Relaxed surfaces of Si2BP (I212121)

Miller indices refer to the conventional cell with roughly a = 5.0 Å, b = 5.0 Å, c = 9.9 Å. A slab's termination, or an adsorbate's site, needn't be the most stable one. Unless it was free, the lattice is the bulk crystal's, which may come from another functional.

A (112) slab (8 B, 8 P and 16 Si atoms), relaxed in r2SCAN with the first 16 atoms held:
32
Lattice="6.0734 0 0 -0.0126 7.0582 0 0 0 23.2348" pbc="T T F"
Si 0.427 2.661 9.742
B 3.447 4.426 9.732
Si 3.511 0.897 9.773
B 0.478 6.19 9.783
P 1.544 4.586 10.346
Si 4.596 6.001 10.321
P 1.366 0.74 10.605
Si 4.38 2.854 10.631
B 1.403 0.904 12.604
Si 1.454 4.433 12.645
Si 4.444 6.197 12.614
B 4.507 2.668 12.655
P 5.573 1.064 13.218
Si 2.552 2.479 13.193
P 5.382 4.276 13.477
Si 2.323 6.39 13.503
Si 5.371 4.549 6.609
Si 2.436 6.13 6.58
Si 0.496 2.661 7.331
B 5.486 1.005 7.413
B 2.499 2.634 7.386
P 3.544 0.998 7.479
Si 0.346 6.333 7.735
P 3.406 4.323 7.765
B 5.735 4.472 15.387
Si 5.744 0.869 15.49
Si 2.891 2.668 15.637
Si 0.964 6.021 15.626
B 2.909 6.125 15.842
Si 0.666 2.866 15.959
P 3.979 4.56 16.307
P 3.753 0.723 16.508

A (010) slab (10 B, 10 P and 20 Si atoms), relaxed in r2SCAN:
40
Lattice="4.9986 0 0 0 9.8856 0 0 0 26.178" pbc="T T F"
P 3.873 5.353 7.252
Si 0.47 7.006 7.469
Si 2.732 0.845 7.749
Si 4.621 9.056 8.111
B 2.243 6.2 8.201
B 4.704 4.083 8.44
Si 3.984 2.337 9.181
P 1.263 4.884 9.27
Si 3.379 7.429 9.379
P 1.303 0.003 9.527
B 0.031 1.205 10.549
Si 2.55 3.559 10.583
Si 4.932 6.201 10.64
B 2.479 8.709 10.659
P 3.761 0.015 11.602
Si 0.978 2.435 11.841
Si 1.51 7.391 11.875
P 3.744 4.879 12.065
Si 2.499 1.245 13.089
B 0 3.724 13.089
B 2.499 6.066 13.089
Si 0 8.647 13.089
P 1.255 4.879 14.113
Si 4.021 2.435 14.337
Si 3.488 7.391 14.303
P 1.238 0.015 14.576
Si 0.067 6.201 15.538
B 2.52 8.709 15.519
B 4.968 1.205 15.629
Si 2.449 3.559 15.595
P 3.695 0.003 16.651
Si 1.619 7.429 16.799
P 3.735 4.884 16.908
Si 1.015 2.337 16.997
B 0.294 4.083 17.738
B 2.755 6.2 17.977
Si 0.378 9.056 18.067
Si 2.267 0.845 18.429
Si 4.529 7.006 18.709
P 1.126 5.353 18.926

A (100) slab (10 B, 10 P and 20 Si atoms), relaxed in r2SCAN:
40
Lattice="4.9832 0 0 0 9.8856 0 0 0 26.2164" pbc="T T F"
P 4.414 0.328 7.044
Si 2.743 1.857 7.474
Si 1.753 6.686 7.952
B 1.014 1.034 8.122
Si 3.441 8.478 8.22
B 3.471 3.44 8.408
Si 0.08 2.53 9.111
P 2.744 5.026 9.298
P 2.109 9.835 9.445
Si 0.093 7.411 9.547
Si 3.695 1.268 10.581
Si 1.273 3.809 10.595
B 3.822 6.126 10.563
B 1.164 8.723 10.707
Si 2.51 7.419 11.555
P 0.183 0.039 11.912
P 4.769 4.973 11.875
Si 2.492 2.533 12.093
B 1.246 1.259 13.108
B 3.737 3.779 13.108
Si 1.246 6.23 13.108
Si 3.737 8.631 13.108
Si 0 2.533 14.123
P 2.309 0.039 14.304
P 2.706 4.973 14.341
Si 4.965 7.419 14.661
B 1.327 8.723 15.509
Si 3.78 1.268 15.635
Si 1.219 3.809 15.622
B 3.653 6.126 15.653
Si 2.398 7.411 16.67
P 0.382 9.835 16.771
P 4.73 5.026 16.919
Si 2.412 2.53 17.106
B 4.004 3.44 17.808
Si 4.034 8.478 17.996
B 1.478 1.034 18.095
Si 0.738 6.686 18.265
Si 4.732 1.857 18.743
P 3.061 0.328 19.173

A (114) slab (12 B, 12 P and 24 Si atoms), relaxed in r2SCAN with the first 16 atoms held:
48
Lattice="7.0582 0 0 -3.5073 8.6168 0 0 0 25.0545" pbc="T T F"
P 2.496 5.134 10.909
B 2.66 7.133 10.964
Si -0.869 7.173 11.022
P -0.716 4.873 11.091
Si 1.087 8.022 11.903
Si 0.88 1.389 11.99
B 4.409 1.429 12.048
Si -2.824 7.71 12.121
P 6.015 2.243 12.933
B -0.88 4.242 12.989
Si 2.65 4.282 13.046
P 2.803 1.982 13.116
Si 4.605 5.132 13.927
Si 0.89 7.115 14.015
Si 0.694 4.82 14.146
B -2.639 7.155 14.072
P 5.569 2.297 7.006
P 3.304 1.985 7.114
Si 2.644 4.039 7.371
B -1.049 4.062 7.467
Si 0.917 7.242 7.54
Si 4.508 5.308 7.711
Si 0.647 4.92 8.071
B -2.582 7.158 8.406
P -0.918 8.001 8.854
B 2.724 1.376 8.976
Si 6.197 1.421 8.997
P 2.746 7.752 9.036
Si 1.112 2.277 9.847
Si 4.399 4.294 9.927
B 0.911 4.305 10.038
Si 4.264 1.97 10.135
P -1.038 8 14.924
B 2.58 1.361 14.953
Si 6.185 1.458 15.123
P 2.818 7.785 15.08
Si 1.11 2.303 16.045
Si 4.123 1.909 16.124
B 0.981 4.351 16.102
Si 4.42 4.312 16.156
Si -0.783 6.973 17.036
B 2.742 7.222 16.998
P 2.549 5.195 17.107
P -0.636 4.764 17.218
Si 1.111 8.149 17.718
Si -2.64 8.046 17.769
B 3.5 1.066 17.905
Si 1.618 1.515 18.26

A (211) slab (10 B, 10 P and 20 Si atoms), relaxed in r2SCAN with the first 16 atoms held:
40
Lattice="6.0734 0 0 -0.0723 9.303 0 0 0 24.4472" pbc="T T F"
P 5.651 0.152 10.325
Si 3.506 0.982 10.493
Si 4.609 6.24 10.536
Si 2.488 6.991 11.05
P 3.416 3.169 11.218
B 1.513 3.677 11.598
B 0.453 0.307 12.124
Si 2.336 9.041 12.096
P 1.55 5.467 12.504
Si 0.58 2.252 12.716
Si 5.478 6.297 12.672
Si 4.533 3.003 13.229
P 5.388 8.484 13.397
B 3.485 8.992 13.778
Si 4.38 5.053 14.275
B 2.425 5.622 14.303
P 5.139 1.17 7.097
B 3.717 2.225 7.805
Si 4.487 8.294 7.816
P 3.772 4.15 8.086
B 2.622 8.314 8.162
Si 2.408 0.916 8.371
Si 1.719 4.908 8.61
Si 0.342 1.64 8.85
P 1.428 7.124 9.002
B 5.616 7.653 9.388
Si 0.286 3.688 9.903
B 4.453 4.319 9.981
P 3.517 1.465 14.611
Si 1.377 2.336 14.944
Si 2.477 7.633 14.929
Si 0.336 8.418 15.457
P 1.489 4.535 15.611
B 4.745 1.963 15.971
B 5.754 5.131 15.996
Si 0.322 1.135 16.642
Si 4.476 3.825 16.627
Si 3.507 6.67 16.77
P 5.703 6.853 16.932
Si 2.581 4.716 17.669

A (100) slab (20 B, 20 P and 40 Si atoms), relaxed in r2SCAN:
80
Lattice="9.8856 0 0 0 9.9664 0 0 0 26.2164" pbc="T T F"
P 9.538 2.022 6.972
P 5.295 2.958 6.957
Si 7.76 0.629 7.482
Si 7.07 4.353 7.476
Si 1.816 5.676 7.947
Si 3.125 9.275 7.965
B 6.032 1.455 8.073
B 8.796 3.531 8.078
Si 1.349 0.987 8.223
Si 3.597 3.994 8.204
B 6.392 5.895 8.489
B 8.438 9.043 8.485
Si 7.415 7.47 9.054
P 4.827 0.328 9.226
P 0.117 4.669 9.221
Si 7.41 2.492 9.268
Si 2.465 7.468 9.446
P 4.921 5.275 9.524
P 0.021 9.654 9.527
Si 2.478 2.498 9.625
Si 8.689 6.164 10.508
Si 6.14 8.798 10.488
B 3.759 1.264 10.621
B 1.19 3.734 10.606
B 3.761 6.366 10.624
B 1.177 8.564 10.639
Si 8.718 1.262 10.7
Si 6.108 3.706 10.721
Si 2.475 9.911 11.544
Si 2.467 5.038 11.556
P 4.959 7.335 11.849
P 4.909 2.223 11.946
P 0.044 2.748 11.89
P 9.863 7.624 11.904
Si 7.443 4.987 12.092
Si 7.386 9.961 12.089
Si 1.283 1.243 13.072
Si 3.637 3.737 13.108
B 8.706 3.737 13.108
Si 1.283 6.232 13.145
B 6.152 6.269 13.059
Si 3.685 8.721 13.108
B 8.652 8.721 13.108
B 6.152 1.205 13.157
Si 7.443 2.488 14.125
Si 7.386 7.48 14.127
P 0.044 4.727 14.326
P 4.909 5.251 14.271
P 9.863 9.818 14.312
P 4.959 0.14 14.367
Si 2.467 2.437 14.66
Si 2.475 7.53 14.672
Si 6.108 3.769 15.495
Si 8.718 6.213 15.516
B 3.761 1.108 15.593
B 1.19 3.741 15.61
B 3.759 6.211 15.595
B 1.177 8.877 15.577
Si 8.689 1.311 15.708
Si 6.14 8.643 15.728
Si 2.478 4.976 16.592
P 4.921 2.199 16.693
P 0.021 7.787 16.69
Si 2.465 0.007 16.77
Si 7.41 4.983 16.948
P 0.117 2.806 16.995
P 4.827 7.147 16.991
Si 7.415 0.005 17.162
B 6.392 1.579 17.727
B 8.438 8.399 17.732
Si 3.597 3.481 18.012
Si 1.349 6.488 17.993
B 8.796 3.944 18.138
B 6.032 6.02 18.144
Si 1.816 1.799 18.269
Si 3.125 8.166 18.252
Si 7.07 3.122 18.74
Si 7.76 6.846 18.734
P 9.538 5.453 19.244
P 5.295 4.516 19.259
